Relaxed structures: Fd-3m LaNi2(111) on R-3c Fe2O3(0001)

1 cell of LaNi2(111) on 1 of Fe2O3(0001), with [01-1] along [1-210]; the film is strained by −3.0% and −3.0% in the plane and +3.4% along its normal. The learned potential PET-MAD placed the film on the substrate, for up to three pairs of terminations. DFT then relaxed up to 6 Å on each side of the interface, with the rest of the substrate held and the rest of the film rigid, and the same atoms of each slab alone.

The interface (20 Fe, 6 La, 12 Ni and 30 O atoms), relaxed in r2SCAN+rVV10:
68
Lattice="4.9925 0 0 -2.4963 4.3237 0 0 0 50.4" pbc="T T F"
Fe 0 0.001 7.57
O 3.224 0.063 7.694
O 0.94 1.501 7.696
O 3.326 2.761 7.695
Fe 0 2.882 8.578
Fe 2.496 1.441 8.937
O -0.773 1.544 9.929
O 1.544 2.88 9.931
O -0.77 4.221 9.931
Fe 2.496 4.323 10.797
Fe -0.001 2.882 11.339
O 3.458 0 12.176
O 0.767 1.329 12.176
O -1.729 2.995 12.176
Fe 2.496 1.441 13.012
Fe 0 0 13.623
O 1.729 0.113 14.459
O 4.03 1.441 14.459
O 1.729 2.77 14.459
Fe 0 2.882 15.295
Fe 2.496 1.441 15.906
O 0.767 1.554 16.742
O -1.534 2.882 16.742
O 0.767 4.211 16.742
Fe 0 0 17.578
Fe 0 2.882 18.189
O 1.534 0 19.025
O -0.767 1.329 19.025
O 1.729 2.995 19.025
Fe 2.496 1.441 19.86
Fe 0 0 20.472
O 3.263 0.113 21.308
O 0.962 1.441 21.308
O 3.263 2.77 21.308
Fe 0 2.882 22.143
Fe 2.496 1.441 22.755
O -0.767 1.554 23.591
O 1.534 2.882 23.591
O -0.767 4.211 23.591
Fe 0 0 24.422
Fe -0.001 2.882 25.028
O 0.769 1.345 25.894
O -1.717 2.984 25.894
O 0.946 4.318 25.894
Fe 2.495 1.441 26.777
Fe 2.494 4.322 27.27
O 1.668 0.153 28.231
O 4.023 1.367 28.233
O 1.793 2.801 28.234
Fe -0.002 2.881 28.662
La 2.493 1.44 30.143
Ni -0.013 2.883 30.911
Ni -0.034 1.4 32.693
Ni -1.315 3.636 32.681
Ni 1.264 3.627 32.693
La 2.465 1.446 33.964
Ni 4.96 0.004 34.842
La -0.032 2.888 35.364
Ni 1.21 0.726 36.954
Ni 3.709 0.728 36.958
Ni 2.467 2.889 36.96
La -0.028 2.891 38.542
Ni 2.467 1.452 39.072
La 4.966 0.012 39.694
Ni 2.465 0.028 41.272
Ni 1.231 2.174 41.268
Ni 3.705 2.171 41.271
La 4.946 0.02 42.85

The slab of R-3c Fe2O3(0001) alone (20 Fe and 30 O atoms), relaxed in r2SCAN+rVV10:
50
Lattice="4.9925 0 0 -2.4963 4.3237 0 0 0 34.56" pbc="T T F"
Fe 0 0.001 6.97
O 3.224 0.063 7.094
O 0.94 1.501 7.096
O 3.326 2.761 7.095
Fe 0 2.882 7.977
Fe 2.496 1.441 8.337
O -0.773 1.544 9.329
O 1.544 2.88 9.33
O -0.77 4.221 9.331
Fe 2.496 4.323 10.197
Fe -0.001 2.882 10.739
O 3.458 0 11.576
O 0.767 1.329 11.576
O -1.729 2.995 11.576
Fe 2.496 1.441 12.412
Fe 0 0 13.023
O 1.729 0.113 13.859
O 4.03 1.441 13.859
O 1.729 2.77 13.859
Fe 0 2.882 14.694
Fe 2.496 1.441 15.306
O 0.767 1.554 16.142
O -1.534 2.882 16.142
O 0.767 4.211 16.142
Fe 0 0 16.977
Fe 0 2.882 17.589
O 1.534 0 18.425
O -0.767 1.329 18.425
O 1.729 2.995 18.425
Fe 2.496 1.441 19.26
Fe 0 0 19.872
O 3.263 0.113 20.708
O 0.962 1.441 20.708
O 3.263 2.77 20.708
Fe 0 2.882 21.543
Fe 2.496 1.441 22.155
O -0.767 1.554 22.991
O 1.534 2.882 22.991
O -0.767 4.211 22.991
Fe 0 0 23.833
Fe 0 2.883 24.424
O 3.433 0.003 25.293
O 0.781 1.349 25.293
O 3.273 2.973 25.294
Fe 2.496 1.442 26.256
Fe -0.001 0.001 26.671
O 1.669 0.11 27.566
O 4.062 1.392 27.566
O 1.755 2.823 27.566
Fe -0.001 2.883 27.857

The strained slab of Fd-3m LaNi2(111) alone (6 La and 12 Ni atoms), relaxed in r2SCAN+rVV10:
18
Lattice="4.9925 0 0 -2.4963 4.3237 0 0 0 25.6" pbc="T T F"
La 2.456 1.443 6.614
Ni -0.034 2.881 6.842
Ni -0.038 1.411 8.67
Ni -1.31 3.617 8.671
Ni 1.237 3.618 8.67
La 2.458 1.442 10.082
Ni 4.95 0.002 10.82
La -0.046 2.888 11.362
Ni 1.202 0.722 12.948
Ni 3.702 0.725 12.951
Ni 2.46 2.886 12.954
La -0.035 2.888 14.535
Ni 2.459 1.449 15.066
La 4.958 0.008 15.688
Ni 2.458 0.025 17.266
Ni 1.224 2.171 17.262
Ni 3.697 2.168 17.265
La 4.938 0.017 18.843

The interface (20 Fe, 6 La, 12 Ni and 30 O atoms), relaxed in r2SCAN+rVV10:
68
Lattice="4.9925 0 0 -2.4963 4.3237 0 0 0 48" pbc="T T F"
Fe 0 0.001 6.742
O 3.224 0.063 6.867
O 0.94 1.501 6.869
O 3.326 2.761 6.868
Fe 0 2.882 7.75
Fe 2.496 1.441 8.11
O -0.773 1.544 9.102
O 1.544 2.88 9.104
O -0.77 4.221 9.104
Fe 2.496 4.323 9.97
Fe -0.001 2.882 10.512
O 3.458 0 11.349
O 0.767 1.329 11.349
O -1.729 2.995 11.349
Fe 2.496 1.441 12.184
Fe 0 0 12.796
O 1.729 0.113 13.632
O 4.03 1.441 13.632
O 1.729 2.77 13.632
Fe 0 2.882 14.467
Fe 2.496 1.441 15.079
O 0.767 1.554 15.915
O -1.534 2.882 15.915
O 0.767 4.211 15.915
Fe 0 0 16.75
Fe 0 2.882 17.362
O 1.534 0 18.198
O -0.767 1.329 18.198
O 1.729 2.995 18.198
Fe 2.496 1.441 19.033
Fe 0 0 19.645
O 3.263 0.113 20.481
O 0.962 1.441 20.481
O 3.263 2.77 20.481
Fe 0 2.882 21.316
Fe 2.496 1.441 21.928
O -0.767 1.554 22.764
O 1.534 2.882 22.764
O -0.767 4.211 22.764
Fe 0.001 0.001 23.597
Fe 0 2.877 24.194
O 0.75 1.35 25.097
O -1.71 2.978 25.057
O 0.936 4.296 25.091
Fe 2.451 1.459 25.968
Fe 2.442 4.231 26.42
O 3.942 1.286 27.437
O 1.559 0.099 27.486
Fe -0.069 2.82 27.515
O 1.75 2.773 27.527
La 2.448 1.35 29.272
Ni -0.047 1.468 31.389
Ni -1.288 3.622 31.398
Ni 1.207 3.618 31.397
La 2.447 1.492 32.745
Ni -0.047 2.929 33.522
La 4.945 0.051 34.087
Ni 2.445 0.053 35.654
Ni 1.193 2.216 35.651
Ni 3.696 2.209 35.656
La 4.948 0.044 37.254
Ni 2.45 1.489 37.758
La -0.043 2.926 38.466
Ni 1.231 0.786 39.912
Ni 3.666 0.785 39.915
Ni 2.451 2.897 39.917
Ni 4.951 0.057 41.743
La -0.047 2.937 41.847

The strained slab of Fd-3m LaNi2(111) alone (6 La and 12 Ni atoms), relaxed in r2SCAN+rVV10:
18
Lattice="4.9925 0 0 -2.4963 4.3237 0 0 0 25.6" pbc="T T F"
La 1.953 1.784 6.699
Ni -0.066 1.585 8.336
Ni -1.277 3.732 8.345
Ni 1.197 3.763 8.333
La 2.558 1.541 9.879
Ni 0.063 2.982 10.518
La 0.075 0.094 11.105
Ni 2.555 0.109 12.667
Ni -1.187 2.265 12.669
Ni 1.303 2.272 12.664
La 0.065 0.1 14.267
Ni 2.559 1.545 14.771
La 0.066 2.982 15.479
Ni 1.341 0.842 16.925
Ni 3.776 0.841 16.928
Ni 2.56 2.954 16.93
Ni 0.068 0.113 18.756
La 0.062 2.993 18.86
